Relaxed point defects in TeSe (P1)

Each is one defect in a periodic cell, named by the atoms that it adds and removes. Nearby atoms may have rearranged, and its site needn't be the most stable one. Unless it was free, the lattice is the bulk crystal's, which may come from another functional.

One Te vacancy (Se30Te29), relaxed in r2SCAN+rVV10:
59
Lattice="2.3383 -11.45 0.0248 6.3062 3.6639 -10.9944 19.1285 11.3345 -11.0138" pbc="T T T"
Se 26.288 4.399 -20.221
Se 23.922 8.227 -20.16
Te 21.843 2.567 -18.334
Te 23.846 6.364 -18.296
Te 21.665 10.187 -18.299
Te 23.604 3.584 -16.367
Te 17.003 7.396 -16.359
Te 19.084 11.169 -16.366
Te 19.251 3.576 -16.337
Te 21.305 7.427 -16.334
Se 15.561 0.649 -14.462
Se 19.708 0.582 -14.463
Se 13.284 4.482 -14.502
Se 17.602 4.511 -14.506
Se 21.924 4.5 -14.487
Se 15.357 8.358 -14.525
Se 19.635 8.38 -14.482
Se 13.46 -4.843 -12.796
Se 11.288 -1.004 -12.778
Se 13.348 2.759 -12.808
Se 17.666 2.794 -12.803
Se 21.93 2.807 -12.819
Se 15.426 6.639 -12.826
Se 19.732 6.645 -12.812
Se 15.713 -0.995 -12.733
Se 19.85 -0.909 -12.681
Te 10.768 -3.975 -10.992
Te 8.549 -0.141 -10.983
Te 12.964 -0.129 -10.98
Te 17.561 -0.101 -11.014
Te 10.619 3.662 -11.015
Te 14.983 3.67 -11.012
Te 19.298 3.702 -10.993
Te 12.762 7.489 -11.012
Te 17.065 7.51 -11.006
Se 9.115 -3.125 -9.162
Se 13.429 -3.101 -9.167
Se 6.893 0.744 -9.166
Se 11.27 0.732 -9.173
Se 15.663 0.733 -9.18
Se 8.96 4.539 -9.217
Se 13.332 4.55 -9.176
Se 15.412 8.398 -9.182
Te 6.989 -8.661 -7.352
Te 8.955 2.695 -7.352
Te 9.022 -5.046 -7.35
Te 6.852 -1.143 -7.303
Te 11.209 -1.146 -7.304
Te 13.28 2.685 -7.311
Te 11.049 6.453 -7.347
Te 6.495 -3.892 -5.34
Te 10.835 -3.942 -5.344
Te 4.267 -0.092 -5.314
Te 8.601 -0.104 -5.344
Te 6.43 3.75 -5.337
Se 7.121 -6.776 -3.486
Se 4.875 -2.958 -3.479
Se 2.62 0.803 -3.478
Se 2.63 -0.884 -1.762
